Ti3NbRu (R3m)

Ti3NbRu was derived from Ti4Ru (R-3m; itself a constructed crystal) by replacing 25% of the Ti by Nb in an ordered pattern.

Method
r2SCAN: meta-GGA DFT (our DFT code), gave the structure
HSE06: hybrid DFT (our DFT code), relaxed for itself
PBEsol: plane-wave DFT (our DFT code), relaxed for itself
PET-OMat-S: machine-learned potential, relaxed for itself

Computing times, on virtual CPUs of a shared AMD EPYC server
Method | k-points | One run
r2SCAN (our DFT code) | 10×10×10 | 67 s on 1 CPU
PBEsol (our DFT code) | 10×10×10 | 38 s on 1 CPU
SCAN (VASP) | 10×10×10 | not given
MS0 (VASP) | 10×10×10 | not given
HSE06 (our DFT code) | 8×8×8 | 68 s on 4 CPUs
PET-OMat-S | n/a | under 1 s on 1 CPU
One run is the wall time to compute the 5-atom cell from scratch, at fixed geometry with those k-points, plus any analysis of its bands, orbitals and charges, which differs between methods.

HSE06 tends to make a metal's bands too wide and its moments too large, so a GGA is often nearer to measurement. The density of states is a broadened average over interpolated bands, and can be 20% or more from the value at the Fermi level itself.

Structure
The crystal is trigonal (R3m). Its primitive cell in extended XYZ format, in Å:
5
Lattice="2.2395 1.293 4.6377 -2.2395 1.293 4.6377 0 -2.586 4.6377" pbc="T T T"
Nb 0 0 2.613
Ti 0 0 11.337
Ti 0 0 5.481
Ti 0 0 8.38
Ru 0 0 0.015

Properties
Formation energy (eV/atom): r2SCAN gives −0.320, HSE06 gives −0.355, PBEsol gives −0.296, PET-OMat-S gives −0.288
Volume per atom (Å³): r2SCAN gives 16.12, HSE06 gives 16.06, PBEsol gives 15.63, PET-OMat-S gives 16.29
Bulk modulus (GPa): HSE06 gives 166, PBEsol gives 161, PET-OMat-S gives 142
Density of states within 0.4 eV of E_F (states/eV per atom): r2SCAN gives 1.01, HSE06 gives 0.71, PBEsol gives 1.09
Shear modulus (GPa): HSE06 gives 81, PBEsol gives 63, PET-OMat-S gives 50
Debye temperature from elasticity (K): HSE06 gives 449, PBEsol gives 397, PET-OMat-S gives 355

It has no band gap in r2SCAN, and the states at the Fermi level are mainly Ti d. It has none in HSE06 either.

Stability
At 0 K, r2SCAN finds no imaginary vibration at the zone centre. Its r2SCAN energy of mixing from Ti4Ru and Nb4Ru in the R-3m structure is +3 meV/atom.